Relaxed point defects in Sr3Sc2O5Te (P4/mmm)

Each is one defect in a periodic cell, named by the atoms that it adds and removes. Nearby atoms may have rearranged, and its site needn't be the most stable one. Unless it was free, the lattice is the bulk crystal's, which may come from another functional.

O in place of one Sc atom (O41Sc15Sr24Te8, charge -3), loosely relaxed in r2SCAN+rVV10:
88
Lattice="-8.2387 -8.2387 0 8.2387 -8.2387 0 0 -8.2387 11.0945" pbc="T T T"
Sr -1.828 -14.172 0.013
O -3.864 -12.398 0.027
Sr -2.178 -10.279 0.019
O -4.132 -8.212 0.008
O -3.964 -4.189 0.017
Sr -1.559 -1.936 0.159
Sr 1.766 -14.845 0.291
Sr -6.23 -10.153 0.329
O 5.953 -8.065 1.027
Sc 0.041 -12.243 1.947
Sc 4.07 -8.233 1.908
O 0 -14.239 1.975
Sc -4.081 -12.386 1.998
Sc 4.145 -12.351 1.97
Sc 0.078 -8.25 1.967
Sc -4.068 -8.22 2.001
Sc 0.008 -4.232 1.956
O 2.094 -4.165 2.1
O 0.01 -2.259 2.132
O 2.093 -12.3 2.211
O -4.097 -10.309 2.164
O 4.169 -10.293 2.232
O -6.043 -8.253 2.189
O -1.99 -8.254 2.16
O -2.024 -12.286 2.278
O -4.097 -6.172 2.267
O 4.165 -6.182 2.308
O -2.044 -4.208 2.305
O 0.051 -10.238 2.406
O 0.055 -6.247 2.355
O 6.141 -8.281 2.478
O 2.078 -8.242 2.454
Sr 1.937 -14.509 3.569
Sr -1.9 -14.415 3.602
Sr -6.311 -10.196 3.596
Sr -2.039 -10.276 3.715
Sr 6.297 -10.345 3.665
Sr -2.038 -6.213 3.717
Sr 2.118 -6.185 3.744
Sr 2.131 -10.299 3.754
Te -4.098 -12.337 5.521
Te -4.095 -8.246 5.509
Te -4.073 -16.494 5.634
Te -0.009 -16.488 5.61
Te -8.209 -12.382 5.6
Te 0.032 -12.356 5.572
Te 4.143 -12.374 5.58
Te 0.009 -8.248 5.679
Sr 2.111 -18.53 7.345
Sr -2.049 -18.541 7.413
Sr -2.05 -14.439 7.383
Sr 2.103 -14.426 7.363
Sr 6.188 -14.461 7.491
Sr -6.151 -14.391 7.486
Sr -2.083 -10.29 7.472
Sr 2.094 -10.336 7.477
O 2.073 -16.476 8.674
O -2.028 -20.61 8.83
O 0.039 -18.519 8.757
O -6.133 -16.477 8.758
O 0.037 -14.445 8.823
O -2.053 -12.404 8.798
O -0.011 -10.363 8.838
O 2.082 -20.544 8.887
O -4.063 -18.553 8.937
O 4.089 -18.533 8.897
O -4.06 -14.414 8.859
O 4.123 -14.432 8.899
O -2.032 -16.489 8.978
O 6.168 -16.497 9.012
O 2.085 -12.412 8.966
O 0.016 -22.633 9.091
Sc 0.039 -20.535 9.131
Sc -4.12 -16.469 9.133
Sc 0.046 -16.49 9.103
Sc -0.003 -12.399 9.116
Sc 0.047 -8.28 9.118
Sc 4.08 -16.486 9.24
Sc -4.098 -12.351 9.173
Sc 4.148 -12.375 9.174
Sr 2.004 -14.414 11.023
O 0.306 -8.499 10.978
O -0.128 -20.236 11.076
Sr 2.069 -18.547 11.052
O 0.253 -16.527 11.083
O 3.446 -16.464 11.09
Sr -2.205 -14.339 11.053
O -0.131 -12.57 11.075

O in place of one Sc atom (O41Sc15Sr24Te8, charge -5), relaxed in r2SCAN+rVV10:
88
Lattice="-8.2387 -8.2387 0 8.2387 -8.2387 0 0 -8.2387 11.0945" pbc="T T T"
Sr -2.224 -10.433 0.147
O 4.31 -4.424 0.054
Sr 1.914 -14.637 0.282
Sr 6.821 -9.68 0.741
O 5.752 -7.664 1.104
O 0.562 -2.521 1.384
Sc 4.003 -8.136 1.845
Sc 0.033 -4.341 1.835
Sc 4.202 -12.255 1.922
O 0.198 -14.204 2.023
Sc 0.065 -12.252 1.966
O -4.116 -10.357 1.971
Sc -4.094 -8.258 1.999
Sc 0.021 -8.204 1.954
O 2.101 -4.629 1.996
Sc -4.131 -12.54 2.052
O -2 -12.289 2.085
O -2.039 -8.289 2.168
O -6.022 -8.058 2.157
O -4.013 -6.099 2.228
O 2.171 -12.213 2.284
O 0.024 -10.221 2.315
O 4.235 -10.168 2.318
O -1.989 -4.032 2.382
O 2.003 -8.205 2.464
O -0.074 -6.282 2.551
O 4.185 -6.248 2.704
O -0.922 -17.27 2.994
Sr -1.659 -15.013 3.273
Sr -6.928 -9.807 3.384
Sr 2.059 -14.38 3.609
Sr -2.089 -10.347 3.664
Sr 2.094 -10.234 3.73
Sr -2.086 -6.172 3.742
Sr 2.056 -6.218 3.829
Sr 6 -10.444 4.049
Te -4.132 -8.246 5.408
Te -4.136 -12.312 5.52
Te 0 -12.348 5.47
Te -0.012 -20.582 5.628
Te 4.065 -12.409 5.725
Te -0.043 -8.276 5.684
Te -4.131 -16.533 5.75
Te -0.032 -16.435 5.887
Sr 2.116 -18.489 7.294
Sr -2.079 -14.362 7.293
Sr -6.155 -14.387 7.447
Sr 2.066 -14.414 7.378
Sr 6.16 -14.443 7.448
Sr 2.032 -10.385 7.503
Sr -2.074 -10.274 7.522
Sr -2.062 -18.528 7.558
O 2.074 -16.46 8.693
O 0.009 -14.393 8.673
O 2.088 -20.527 8.788
O -6.137 -16.51 8.759
O -4.092 -14.394 8.83
O 4.099 -14.447 8.828
O -2.078 -12.391 8.76
O 0.02 -22.599 8.859
O -2.036 -20.597 8.917
O 0.047 -18.495 8.864
O 4.067 -18.499 8.864
O 6.161 -16.432 8.912
O 0.02 -10.35 8.937
O -2.059 -16.441 8.972
Sc 0.07 -20.535 9.076
O -4.098 -18.571 9.087
Sc -4.116 -16.44 9.091
Sc 0.024 -16.414 9.051
O 2.039 -12.408 9.066
Sc -4.108 -12.315 9.145
Sc 0.022 -8.236 9.09
Sc -0.084 -12.421 9.247
Sc 4.12 -12.432 9.227
Sc 4.082 -16.472 9.283
Sr 1.919 -18.487 10.938
O -7.942 -16.381 10.949
Sr -1.677 -22.424 10.999
Sr -2.298 -14.495 11.033
Sr 1.996 -14.368 10.998
O 0.086 -20.384 11.054
Sr -6.072 -18.213 11.059
O 3.307 -16.487 11.083
O 0.169 -16.408 11.061
O -4.149 -16.347 11.079
O -0.261 -13.129 11.067
O -4.123 -12.47 11.086

Te in place of one Sr atom (O40Sc16Sr23Te9, charge +2), loosely relaxed in r2SCAN+rVV10:
88
Lattice="-8.2387 -8.2387 0 8.2387 -8.2387 0 0 -8.2387 11.0945" pbc="T T T"
O 0.19 -16.275 0.04
O 0.171 -12.587 0.043
O -4.295 -8.063 0.039
O -4.285 -4.315 0.04
Sc -4.139 -12.382 1.947
Sc 0.018 -8.219 1.946
Sc 4.101 -8.218 1.945
Sc 0.021 -4.143 1.947
Sc -0.019 -16.497 1.962
Sc -0.023 -12.347 1.962
Sc 4.14 -12.344 1.964
Sc -4.102 -8.26 1.965
O -4.176 -10.272 2.145
O 0.063 -10.333 2.13
O 4.062 -10.332 2.137
O -2.09 -8.182 2.145
O 6.21 -8.18 2.148
O -2.088 -4.183 2.147
O 0.064 -2.032 2.139
O -2.031 -12.423 2.152
O 2.06 -8.248 2.222
O -0.006 -6.182 2.239
O 4.125 -6.183 2.237
O 2.06 -4.117 2.228
O 2.06 -16.218 2.546
O 3.861 -14.421 2.546
O 2.06 -12.622 2.54
O 0.26 -14.422 2.556
Te 2.061 -14.419 3.476
Sr -2.068 -14.42 3.746
Sr -6.178 -10.309 3.74
Sr -2.06 -10.303 3.657
Sr 2.059 -10.291 3.736
Sr 6.181 -10.301 3.656
Sr -2.051 -6.182 3.745
Sr 2.06 -6.182 3.689
Te -4.1 -12.345 5.529
Te 8.217 -12.343 5.522
Te -0.024 -8.259 5.517
Te 4.143 -8.258 5.523
Te -0.044 -16.524 5.602
Te -0.045 -12.316 5.603
Te 4.162 -12.315 5.6
Te -4.076 -8.283 5.603
Sr 2.058 -14.416 7.25
Sr -6.183 -14.417 7.3
Sr 2.059 -18.564 7.399
Sr -2.06 -18.542 7.418
Sr -2.084 -14.418 7.388
Sr 6.201 -14.418 7.386
Sr -2.061 -10.299 7.418
Sr 2.058 -10.275 7.394
O 0.014 -22.658 8.793
O 2.057 -20.619 8.815
O -6.181 -16.458 8.809
O -4.139 -14.419 8.801
O -0.02 -14.416 8.841
O 4.135 -14.416 8.843
O 2.059 -16.495 8.857
O 2.059 -12.34 8.858
O -2.049 -20.595 9.011
O -0.007 -18.551 9.024
O -4.114 -18.524 9.01
O 4.126 -18.55 9.018
O -2.074 -16.484 9.012
O 6.191 -16.481 9.014
O -2.073 -12.353 9.012
O -0.007 -10.285 9.018
Sc 0.012 -16.46 9.083
Sc 4.107 -16.459 9.083
Sc 0.012 -12.372 9.084
Sc 4.106 -12.372 9.085
Sc 0.025 -20.628 9.163
Sc -4.151 -16.448 9.153
Sc -4.149 -12.389 9.156
Sc 0.026 -8.21 9.158
Sr -6.178 -14.42 10.826
Sr -2.079 -18.518 10.907
Sr -2.081 -10.306 10.908
Sr 2.058 -18.34 10.98
Sr -1.887 -14.415 10.972
Sr 2.06 -14.417 11.027
Sr 6.021 -14.413 10.972
Sr 2.054 -10.481 10.977
O 0.086 -16.378 11.073
O 4.03 -16.389 11.072
O 0.09 -12.462 11.074
O 4.031 -12.451 11.073

Te in place of one Sr atom (O40Sc16Sr23Te9, charge -2), loosely relaxed in r2SCAN+rVV10:
88
Lattice="-8.2387 -8.2387 0 8.2387 -8.2387 0 0 -8.2387 11.0945" pbc="T T T"
Sr 6.073 -10.403 0.047
O -0.187 -8.41 0.018
O 4.27 -8.128 0.018
O 4.01 -4.218 0.036
O 0.108 -3.978 0.019
Sr 2.138 -14.33 0.112
O 4.166 -12.316 0.054
Sr 2.08 -10.316 0.108
Sr -2.08 -6.174 0.109
Sr -2.041 -10.28 0.171
O -0.091 -14.371 1.286
O -6.136 -8.322 1.274
Sc 0.046 -16.431 1.766
Sc 0.01 -12.391 1.865
Sc -4.161 -8.231 1.862
Sc -4.136 -12.372 1.999
Sc 4.088 -12.392 2.041
O 2.046 -12.244 1.981
Sc -0.032 -8.27 1.99
Sc 4.162 -8.205 1.991
O -4.004 -6.194 1.979
Sc 0.032 -4.08 1.992
O 2.064 -8.263 2.127
O -0.027 -6.176 2.142
O 4.16 -10.274 2.202
O -2.036 -4.08 2.208
O -2.054 -12.35 2.252
O -4.121 -10.29 2.263
O 6.233 -8.177 2.345
O 4.126 -6.171 2.345
O 2.066 -4.115 2.346
O 0.064 -2.007 2.343
O -0.025 -10.3 2.372
O -2.065 -8.264 2.368
Sr -2.016 -14.388 3.708
Sr -6.154 -10.262 3.72
Sr 2.041 -10.337 3.685
Sr 6.214 -10.264 3.684
Sr -2.101 -6.2 3.688
Sr 2.04 -6.198 3.689
Sr -2.07 -10.304 3.772
Te 1.415 -15.077 3.993
Te 4.125 -12.349 5.488
Te 0.005 -20.589 5.555
Te -4.109 -16.466 5.552
Te -4.161 -12.398 5.625
Te 0.048 -8.189 5.583
Te -0.102 -12.26 5.739
Te -0.031 -16.528 5.814
Te -4.031 -8.337 5.754
Sr 2.087 -14.388 7.292
Sr -2.135 -18.611 7.408
Sr 6.186 -14.393 7.403
Sr 2.081 -10.291 7.4
Sr 2.117 -18.561 7.483
Sr -6.19 -14.428 7.524
Sr -2.078 -14.365 7.475
Sr -2.06 -10.301 7.468
O -0.015 -18.523 8.652
O -2.046 -16.491 8.654
O 6.172 -16.421 8.787
O 0.053 -10.306 8.789
O -2.078 -20.614 8.919
O -4.139 -18.555 8.908
O 4.088 -14.409 8.855
O 2.065 -12.384 8.852
O -0.015 -22.635 9.034
O 2.056 -20.59 8.972
O 4.137 -18.537 9.01
O -6.159 -16.492 9.029
O -4.111 -14.424 8.965
O 0.013 -14.426 9.033
O -2.058 -12.346 9.004
Sc -0.034 -16.512 9.139
O 2.053 -16.472 9.056
Sc 4.132 -16.469 9.122
Sc 0.008 -12.348 9.124
Sc -0.031 -8.27 9.146
Sc -0.017 -20.526 9.177
Sc -4.052 -16.496 9.174
Sc -4.118 -12.362 9.201
Sc 4.104 -12.37 9.172
Sr 2.046 -14.439 10.944
Sr 6.169 -14.543 10.983
Sr 1.931 -10.311 10.986
O -0.422 -8.655 11.008
O -0.027 -20.048 11.07
O -3.575 -16.513 11.068

Te in place of one Sr atom (O40Sc16Sr23Te9, charge -4), relaxed in r2SCAN+rVV10:
88
Lattice="-8.2387 -8.2387 0 8.2387 -8.2387 0 0 -8.2387 11.0945" pbc="T T T"
O -0.083 -8.412 0.018
O -3.688 -8.253 0.028
O 4.164 -8.031 0.039
O 4.112 -4.37 0.037
O -3.704 -4.109 0.029
O -0.056 -3.966 0.015
Sr -2.055 -6.178 0.054
Sr 6.16 -10.353 0.189
Sr -2.055 -10.238 0.195
Sr -5.927 -6.181 0.179
O -0.018 -14.422 0.944
O 2.151 -12.08 1.524
O -6.088 -8.518 1.501
Sc 0.095 -16.324 1.812
Sc 0.097 -12.523 1.817
O -3.848 -6.183 1.896
Sc -4.099 -12.413 2.011
Sc 4.135 -12.369 1.965
Sc 0.007 -8.29 2.004
Sc -4.105 -8.237 1.959
Sc 4.149 -8.195 2.015
Sc 0.012 -4.073 2.002
O -0.014 -6.184 2.141
O -3.989 -10.351 2.25
O -1.987 -12.492 2.283
O 0.009 -10.355 2.343
O 4.255 -10.256 2.257
O 2.078 -8.288 2.252
O 6.258 -8.114 2.299
O 2.077 -4.082 2.276
O 0.016 -2.011 2.341
O -2.012 -8.31 2.372
O -2.009 -4.058 2.363
O 4.131 -6.185 2.458
Sr 2.068 -10.425 3.622
Sr -6.17 -10.178 3.625
Te 1.454 -14.435 3.696
Sr -2.078 -6.184 3.679
Sr 2.032 -6.185 3.696
Sr -1.974 -14.421 3.846
Sr -1.993 -10.387 3.761
Sr 6.253 -10.22 3.762
Te -4.176 -16.465 5.622
Te -8.202 -12.39 5.565
Te -4.178 -12.382 5.623
Te 4.161 -12.294 5.59
Te -4.076 -8.314 5.593
Te 0.04 -8.218 5.562
Te -0.139 -16.624 5.899
Te -0.142 -12.22 5.89
Sr 2.027 -14.421 7.096
Sr 2.054 -18.561 7.442
Sr 6.159 -14.423 7.388
Sr 2.055 -10.286 7.435
Sr -2.118 -18.605 7.482
Sr -2.108 -14.423 7.481
Sr -2.117 -10.244 7.477
Sr -6.198 -14.424 7.551
O 0.016 -18.569 8.802
O -2.091 -16.51 8.83
O 4.026 -14.425 8.769
O -2.089 -12.339 8.84
O 0.02 -10.279 8.798
O -0.046 -22.662 8.885
O -2.11 -20.67 8.882
O 6.132 -16.418 8.864
O -4.179 -18.571 8.988
O 4.067 -18.515 8.98
O 2.023 -16.452 8.982
O -4.125 -14.423 9
O 2.023 -12.401 8.95
O 2.053 -20.604 9.075
O -6.187 -16.482 9.076
Sc -0.059 -16.517 9.081
O -0.051 -14.424 9.071
Sc -0.056 -12.329 9.077
Sc -0.053 -20.595 9.206
Sc -4.093 -16.511 9.221
Sc 4.084 -16.452 9.156
Sc 4.08 -12.396 9.157
Sc -4.095 -12.335 9.219
Sc -0.055 -8.25 9.201
Sr 1.978 -14.415 10.813
Sr 1.842 -18.527 11.017
Sr 1.84 -10.311 11.007
O -0.234 -20.084 11.06
Sr 6.066 -14.421 11.051
O -0.252 -8.758 11.056

Te in place of one Sr atom (O40Sc16Sr23Te9, charge +1, atomic moments summing to 0.7 μB), loosely relaxed in r2SCAN+rVV10:
88
Lattice="-8.2387 -8.2387 0 8.2387 -8.2387 0 0 -8.2387 11.0945" pbc="T T T"
O 0.155 -16.283 0.04
O 0.126 -12.588 0.039
O -4.276 -8.076 0.038
O -4.251 -4.314 0.037
Sc -4.142 -12.389 1.942
Sc 0.021 -8.211 1.94
Sc 4.099 -8.21 1.941
Sc 0.024 -4.149 1.942
Sc -0.029 -16.507 1.97
Sc -0.032 -12.337 1.968
Sc 4.15 -12.336 1.97
Sc -4.092 -8.269 1.972
O -2.053 -12.39 2.15
O -4.143 -10.295 2.135
O 0.026 -10.31 2.11
O 4.097 -10.308 2.12
O -2.068 -8.218 2.134
O 6.188 -8.213 2.138
O -2.066 -4.148 2.142
O 0.029 -2.054 2.125
O 2.06 -8.256 2.247
O -0.012 -6.182 2.272
O 4.129 -6.181 2.27
O 2.06 -4.109 2.255
O 0.06 -14.422 2.513
O 2.059 -12.418 2.48
O -6.179 -8.183 2.495
O -4.175 -6.183 2.494
Te 2.058 -14.421 3.19
Sr -6.179 -10.328 3.749
Sr -2.059 -10.301 3.662
Sr 2.059 -10.274 3.739
Sr 6.18 -10.299 3.66
Sr 2.059 -6.184 3.692
Sr -2.087 -14.422 3.754
Sr -2.034 -6.183 3.751
Te -0.007 -20.586 5.55
Te -0.007 -8.255 5.546
Te -0.051 -16.535 5.613
Te -4.113 -12.346 5.555
Te -0.047 -12.302 5.608
Te 4.165 -12.302 5.606
Te -4.069 -8.297 5.612
Te 4.126 -8.254 5.552
Sr 2.056 -14.419 7.171
Sr -6.182 -14.42 7.321
Sr 2.058 -18.556 7.412
Sr -2.058 -18.538 7.437
Sr -2.076 -14.42 7.398
Sr 6.195 -14.419 7.396
Sr -2.058 -10.297 7.438
Sr 2.058 -10.28 7.406
O 0.011 -22.658 8.805
O 2.058 -20.617 8.84
O -6.181 -16.461 8.831
O 2.058 -16.486 8.847
O -4.134 -14.42 8.815
O -0.004 -14.417 8.822
O 4.118 -14.416 8.822
O 2.059 -12.352 8.843
O -2.053 -20.6 9.013
O -4.118 -18.528 9.019
O -0.004 -18.548 9.042
O 4.121 -18.547 9.033
O -2.07 -16.478 9.025
O 6.187 -16.476 9.023
O -2.069 -12.359 9.017
O -0.002 -10.289 9.03
Sc 0.014 -16.455 9.085
Sc 4.105 -16.454 9.083
Sc 0.015 -12.376 9.085
Sc 4.103 -12.377 9.085
Sc 0.019 -20.624 9.164
Sc -4.144 -16.454 9.157
Sc -4.142 -12.384 9.159
Sc 0.022 -8.214 9.161
Sr -6.177 -14.42 10.825
Sr 2.061 -14.414 10.931
Sr -2.069 -18.522 10.965
Sr 2.062 -18.359 11.017
Sr -1.941 -14.41 11.009
Sr 6.077 -14.408 11.005
Sr 2.058 -10.452 11.013
Sr -2.082 -10.301 10.966
O 4.006 -16.364 11.069
O 0.114 -16.35 11.07
O 0.114 -12.488 11.07
O 4.01 -12.474 11.07

Te in place of one Sr atom (O40Sc16Sr23Te9, charge -1, atomic moments summing to 0.6 μB), relaxed in r2SCAN+rVV10:
88
Lattice="-8.2387 -8.2387 0 8.2387 -8.2387 0 0 -8.2387 11.0945" pbc="T T T"
O 4.168 -12.301 0.046
O -0.18 -8.406 0.009
O 4.289 -8.14 0.018
O 3.983 -4.237 0.026
O 0.1 -3.963 0.021
Sr 6.086 -10.388 0.054
Sr -2.036 -10.289 0.105
Sr 2.059 -10.342 0.097
Sr -2.105 -6.183 0.086
Sr 2.109 -14.34 0.19
O -6.155 -8.363 1.385
O -0.123 -14.394 1.535
Sc 0.041 -16.461 1.817
Sc 0.005 -12.359 1.913
Sc -4.142 -8.244 1.867
Sc -4.135 -12.372 1.984
Sc 4.088 -12.386 2.03
O 2.046 -12.254 1.992
Sc -0.033 -8.265 1.98
Sc 4.163 -8.219 1.991
O -4.042 -6.198 1.995
Sc 0.019 -4.082 1.991
O 2.064 -8.248 2.113
O -0.014 -6.175 2.127
O -2.069 -12.336 2.222
O -4.12 -10.301 2.24
O 4.147 -10.28 2.207
O -2.044 -4.094 2.202
O 4.122 -6.177 2.32
O 2.06 -4.129 2.321
O -0.017 -10.291 2.358
O -2.065 -8.253 2.352
O 6.219 -8.209 2.359
O 0.041 -2.024 2.361
Sr -2.033 -14.388 3.659
Sr -6.155 -10.301 3.679
Sr -2.071 -10.305 3.731
Sr 2.054 -10.319 3.678
Sr 6.192 -10.287 3.689
Sr -2.082 -6.183 3.67
Sr 2.042 -6.197 3.697
Te 1.712 -14.986 4.169
Te 4.128 -12.349 5.501
Te 0.006 -20.584 5.572
Te -4.105 -16.464 5.567
Te -4.15 -12.379 5.611
Te -0.076 -12.301 5.61
Te -4.063 -8.307 5.619
Te 0.02 -8.2 5.585
Te -0.031 -16.476 5.68
Sr -2.126 -18.608 7.418
Sr 2.065 -14.386 7.377
Sr 6.189 -14.382 7.409
Sr -2.062 -10.317 7.438
Sr 2.075 -10.295 7.398
Sr 2.097 -18.554 7.467
Sr -6.197 -14.429 7.542
Sr -2.075 -14.363 7.455
O -0.015 -18.521 8.682
O -2.043 -16.485 8.653
O 6.164 -16.444 8.734
O 4.103 -14.415 8.837
O 2.056 -12.366 8.842
O 0.029 -10.308 8.768
O -2.077 -20.604 8.934
O -4.135 -18.554 8.917
O 2.054 -20.58 8.957
O 4.13 -18.531 8.95
O -6.171 -16.503 9.038
O 2.056 -16.466 9.003
O -4.105 -14.419 8.951
O 0.004 -14.417 9.004
O -2.058 -12.341 8.966
O -0.028 -22.643 9.066
Sc -0.03 -16.501 9.138
Sc 4.135 -16.468 9.141
Sc 0.004 -12.343 9.144
Sc -0.042 -8.274 9.149
Sc -0.013 -20.537 9.175
Sc -4.061 -16.489 9.159
Sc -4.122 -12.358 9.192
Sc 4.101 -12.376 9.166
O 7.824 -16.83 11.037
Sr 6.198 -14.509 11.033
Sr 1.98 -10.31 10.989
O -0.03 -20.139 11.086
O -3.615 -16.516 11.062
Sr 2.059 -14.421 11.061

Te in place of one Sr atom (O40Sc16Sr23Te9, charge -3, atomic moments summing to 0.6 μB), loosely relaxed in r2SCAN+rVV10:
88
Lattice="-8.2387 -8.2387 0 8.2387 -8.2387 0 0 -8.2387 11.0945" pbc="T T T"
Sr 1.902 -10.335 0.022
O -0.072 -8.45 0.019
O -3.629 -8.216 0.01
O 4.149 -7.984 0.02
O 4.151 -4.379 0.038
O -3.849 -4.138 0.042
O -0.054 -3.925 0.016
Sr 6.125 -10.404 0.1
Sr -5.966 -6.169 0.131
Sr -2.068 -6.144 0.086
Sr -2.041 -10.233 0.184
O -0.01 -14.411 1.062
O -6.096 -8.448 1.391
Sc 0.062 -16.384 1.776
O 2.097 -12.186 1.762
Sc 0.046 -12.501 1.856
Sc -4.119 -8.237 1.921
Sc -4.103 -12.404 2.002
Sc 4.128 -12.374 2.005
Sc -0.002 -8.277 1.997
Sc 4.142 -8.186 1.988
O -3.935 -6.186 1.964
Sc 0.02 -4.067 1.995
O -0.021 -6.173 2.125
O -4.015 -10.333 2.237
O 4.211 -10.256 2.196
O 2.071 -8.271 2.235
O -2.005 -12.466 2.316
O 0 -10.339 2.348
O 6.236 -8.126 2.295
O -2.021 -4.066 2.309
O 2.077 -4.081 2.269
O 0.029 -1.999 2.347
O -2.025 -8.289 2.362
O 4.119 -6.178 2.453
Sr -6.156 -10.18 3.64
Sr 2.06 -10.366 3.654
Sr 6.227 -10.225 3.722
Sr -2.083 -6.19 3.685
Sr 2.024 -6.176 3.699
Te 1.42 -14.747 3.835
Sr -2.03 -14.426 3.826
Sr -2.017 -10.355 3.769
Te 4.141 -12.31 5.519
Te -4.163 -16.468 5.612
Te -8.214 -12.36 5.557
Te -4.18 -12.378 5.641
Te -4.048 -8.331 5.649
Te 0.045 -8.201 5.575
Te -0.093 -16.559 5.844
Te -0.114 -12.246 5.825
Sr 2.06 -14.407 7.194
Sr -2.12 -18.6 7.445
Sr 6.175 -14.409 7.378
Sr 2.078 -10.286 7.424
Sr 2.075 -18.557 7.46
Sr -6.202 -14.422 7.536
Sr -2.095 -14.401 7.485
Sr -2.1 -10.266 7.469
O 0.007 -18.555 8.76
O -2.07 -16.506 8.773
O 6.144 -16.422 8.836
O 4.058 -14.411 8.761
O 0.04 -10.29 8.775
O -0.04 -22.652 8.94
O -2.093 -20.645 8.865
O 2.046 -12.399 8.949
O -2.078 -12.333 8.9
O -4.157 -18.564 8.976
O 4.091 -18.519 9.017
O 2.036 -16.439 8.96
O -4.125 -14.422 8.963
O 2.048 -20.595 9.066
O -6.176 -16.483 9.067
Sc -0.043 -16.513 9.111
Sc 4.101 -16.451 9.137
O -0.032 -14.421 9.083
Sc -0.03 -12.336 9.1
Sc -0.047 -20.574 9.204
Sc -4.073 -16.5 9.209
Sc 4.106 -12.387 9.172
Sc -4.109 -12.347 9.207
Sc -0.05 -8.258 9.166
Sr 2.039 -14.436 10.863
Sr 6.112 -14.459 11.018
Sr 1.84 -10.303 10.974
O -0.311 -8.745 11.02
O -0.18 -20.09 11.083

Te in place of one Sc atom (O40Sc15Sr24Te9, charge +1), loosely relaxed in r2SCAN+rVV10:
88
Lattice="-8.2387 -8.2387 0 8.2387 -8.2387 0 0 -8.2387 11.0945" pbc="T T T"
Sr -2.089 -14.357 0.006
Sr 2.092 -14.373 0.007
O -4.099 -12.363 0.015
Sr -6.148 -10.323 0.008
Sr 6.139 -10.325 0.008
O -3.879 -8.239 0
O 3.853 -8.246 -0.001
O -4.106 -4.139 0.015
O 0.008 -16.51 0.156
O 0.002 -14.415 1.868
Sc -0.001 -12.281 1.946
O -6.172 -8.243 1.901
Sc -4.037 -8.24 1.948
Sc 4.037 -8.239 1.944
O 6.172 -8.242 1.887
Sc -0.001 -4.195 1.947
O 0.001 -2.066 1.922
Sc -4.118 -12.36 1.981
Sc 4.121 -12.36 1.981
Sc 0.002 -8.238 1.962
Te -0.001 -16.478 2.056
O -2.049 -12.384 2.241
O 2.051 -12.385 2.227
O -4.134 -10.292 2.236
O 4.14 -10.292 2.231
O -4.137 -6.191 2.239
O 4.139 -6.19 2.236
O -2.05 -4.1 2.241
O 2.053 -4.098 2.23
O 0.002 -10.279 2.29
O -2.035 -8.241 2.299
O 2.039 -8.241 2.311
O 0.003 -6.199 2.289
Sr -2.076 -14.41 3.682
Sr 2.076 -14.409 3.682
Sr -6.161 -10.312 3.684
Sr -2.057 -10.299 3.725
Sr 2.059 -10.3 3.723
Sr 6.162 -10.311 3.684
Sr -2.058 -6.182 3.723
Sr 2.059 -6.181 3.724
Te 0.004 -20.584 5.549
Te 4.101 -16.488 5.549
Te 0.002 -12.368 5.541
Te -4.105 -16.488 5.554
Te -4.123 -12.352 5.569
Te 4.118 -12.351 5.571
Te -0.001 -16.488 5.659
Te 0 -8.239 5.692
Sr -2.065 -18.542 7.394
Sr 2.067 -18.542 7.394
Sr -2.064 -14.415 7.394
Sr 2.065 -14.414 7.394
Sr -6.185 -14.427 7.462
Sr 6.183 -14.429 7.459
Sr -2.055 -10.293 7.455
Sr 2.053 -10.293 7.456
O 0.001 -18.532 8.848
O 2.054 -16.48 8.84
O -2.06 -20.599 8.903
O 2.058 -20.599 8.917
O -4.119 -18.537 8.909
O 4.119 -18.538 8.912
O -2.054 -16.479 8.857
O -4.118 -14.421 8.904
O 0.001 -14.421 8.853
O 4.117 -14.42 8.908
O -2.059 -12.361 8.905
O 2.058 -12.359 8.915
O -0.003 -22.66 9.043
O -6.181 -16.481 9.041
O 6.178 -16.483 9.05
O -0.001 -10.298 9.02
Sc -0.002 -20.57 9.138
Sc -4.094 -16.478 9.143
Sc 0.001 -16.475 9.07
Sc 4.09 -16.478 9.144
Sc -4.119 -12.36 9.136
Sc -0.001 -12.381 9.141
Sc 4.119 -12.359 9.136
Sc -0.001 -8.242 9.222
Sr -2.042 -18.514 10.999
Sr 2.023 -18.507 11.002
Sr -2.047 -14.425 11.002
Sr 2.029 -14.436 11.004
O -0.015 -20.358 11.091
O 0.022 -16.482 11.078
O -0.006 -12.587 11.093
